Relaxed surfaces of SrAl2O4 (P21)

Miller indices refer to the conventional cell with roughly a = 5.2 Å, b = 8.8 Å, c = 8.4 Å, beta = 93.4°. A slab's termination, or an adsorbate's site, needn't be the most stable one. Unless it was free, the lattice is the bulk crystal's, which may come from another functional.

A (001) slab (8 Al, 16 O and 4 Sr atoms), relaxed in r2SCAN with the first 8 atoms held:
28
Lattice="5.1635 0 0 0 8.8099 0 0 0 23.9694" pbc="T T F"
O 1.609 0.012 10.536
Al 0.87 7.239 10.466
O 4.303 2.413 11.875
Sr 1.046 4.332 11.898
O 0.346 6.818 12.094
Sr 3.603 8.737 12.071
O 3.04 4.417 13.433
Al 3.779 2.834 13.503
O 3.321 5.083 7.802
Sr 0.993 4.541 8.139
O 4.806 1.955 9.148
Al 3.58 5.859 9.32
O 4.567 7.283 9.554
Al 1.085 1.471 9.872
O 2.115 2.833 10.036
O 1.984 5.967 10.079
Al 3.861 2.959 10.229
O 4.504 4.574 10.186
Al 0.789 7.364 13.741
O 0.146 0.169 13.783
O 2.665 1.562 13.891
O 2.535 7.238 13.933
Al 3.564 5.876 14.098
O 0.082 2.878 14.415
Al 1.069 1.454 14.65
O 5.007 6.36 14.822
Sr 3.657 0.136 15.83
O 1.329 0.678 16.168

A (001) slab with OH added as an adsorbate (8 Al, 1 H, 17 O and 4 Sr atoms, net moment 0.9 μB), relaxed in r2SCAN with the first 16 atoms held:
30
Lattice="5.1635 0 0 0 8.8099 0 0 0 23.9694" pbc="T T F"
O 3.321 5.083 6.552
Sr 0.993 4.541 6.889
O 4.806 1.955 7.898
Al 3.58 5.859 8.07
O 4.567 7.283 8.304
Al 1.085 1.471 8.622
O 2.115 2.833 8.786
O 1.984 5.967 8.829
O 4.504 4.574 8.936
Al 3.861 2.959 8.979
Al 0.87 7.239 9.216
O 1.609 0.012 9.286
O 4.303 2.413 10.625
Sr 1.046 4.332 10.648
O 0.346 6.818 10.844
Sr 3.603 8.737 10.821
Al 3.932 2.859 12.318
O 3.156 4.414 12.302
Al 0.875 7.287 12.44
O 2.624 7.231 12.537
O 0.357 0.166 12.586
O 2.923 1.538 12.915
O 0.368 2.976 12.98
Al 1.22 1.532 13.315
Al 3.455 5.811 13.282
O 5.063 6.44 13.591
Sr 3.743 8.476 14.55
O 1.052 0.619 14.856
O 2.816 6.02 14.934
H 1.867 5.88 15.01

A (001) slab (8 Al, 16 O and 4 Sr atoms), relaxed in r2SCAN with the first 16 atoms held:
28
Lattice="5.1635 0 0 0 8.8099 0 0 0 23.9694" pbc="T T F"
O 3.321 5.083 6.552
Sr 0.993 4.541 6.889
O 4.806 1.955 7.898
Al 3.58 5.859 8.07
O 4.567 7.283 8.304
Al 1.085 1.471 8.622
O 2.115 2.833 8.786
O 1.984 5.967 8.829
O 4.504 4.574 8.936
Al 3.861 2.959 8.979
Al 0.87 7.239 9.216
O 1.609 0.012 9.286
O 4.303 2.413 10.625
Sr 1.046 4.332 10.648
O 0.346 6.818 10.844
Sr 3.603 8.737 10.821
O 3.277 4.421 12.19
Al 4.024 2.821 12.313
O 0.413 0.281 12.359
Al 0.897 7.434 12.435
O 2.624 7.227 12.577
Al 3.725 5.932 12.757
O 2.989 1.554 12.913
O 0.452 2.989 12.971
Al 1.279 1.494 13.39
O 5.063 6.563 13.593
Sr 3.988 0.035 14.624
O 1.159 0.69 14.913

A (001) slab (8 Al, 16 O and 4 Sr atoms), relaxed in HSE06+D4 with the first 16 atoms held:
28
Lattice="5.1635 0 0 0 8.8099 0 0 0 23.9694" pbc="T T F"
O 3.321 5.083 6.552
Sr 0.993 4.541 6.889
O 4.806 1.955 7.898
Al 3.58 5.859 8.07
O 4.567 7.283 8.304
Al 1.085 1.471 8.622
O 2.115 2.833 8.786
O 1.984 5.967 8.829
O 4.504 4.574 8.936
Al 3.861 2.959 8.979
Al 0.87 7.239 9.216
O 1.609 0.012 9.286
O 4.303 2.413 10.625
Sr 1.046 4.332 10.648
O 0.346 6.818 10.844
Sr 3.603 8.737 10.821
O 3.302 4.437 12.163
O 0.439 0.293 12.327
Al 4.033 2.835 12.301
Al 0.914 7.448 12.414
O 2.638 7.23 12.536
Al 3.753 5.951 12.712
O 3.005 1.573 12.917
O 0.468 3.002 12.938
Al 1.289 1.51 13.365
O 5.072 6.586 13.569
Sr 4.023 0.05 14.6
O 1.132 0.716 14.887

A (001) slab with OH added as an adsorbate (8 Al, 1 H, 17 O and 4 Sr atoms, net moment 1 μB), relaxed in HSE06+D4 with the first 16 atoms held:
30
Lattice="5.1635 0 0 0 8.8099 0 0 0 23.9694" pbc="T T F"
O 3.321 5.083 6.552
Sr 0.993 4.541 6.889
O 4.806 1.955 7.898
Al 3.58 5.859 8.07
O 4.567 7.283 8.304
Al 1.085 1.471 8.622
O 2.115 2.833 8.786
O 1.984 5.967 8.829
O 4.504 4.574 8.936
Al 3.861 2.959 8.979
Al 0.87 7.239 9.216
O 1.609 0.012 9.286
O 4.303 2.413 10.625
Sr 1.046 4.332 10.648
O 0.346 6.818 10.844
Sr 3.603 8.737 10.821
Al 3.919 2.862 12.303
O 3.138 4.411 12.299
Al 0.867 7.288 12.43
O 2.616 7.234 12.527
O 0.345 0.16 12.607
O 2.907 1.54 12.896
O 0.347 2.973 12.981
Al 1.209 1.537 13.287
Al 3.447 5.81 13.264
O 5.051 6.441 13.576
Sr 3.74 8.465 14.503
O 1.057 0.634 14.852
O 2.801 6.029 14.912
H 1.853 5.892 14.982
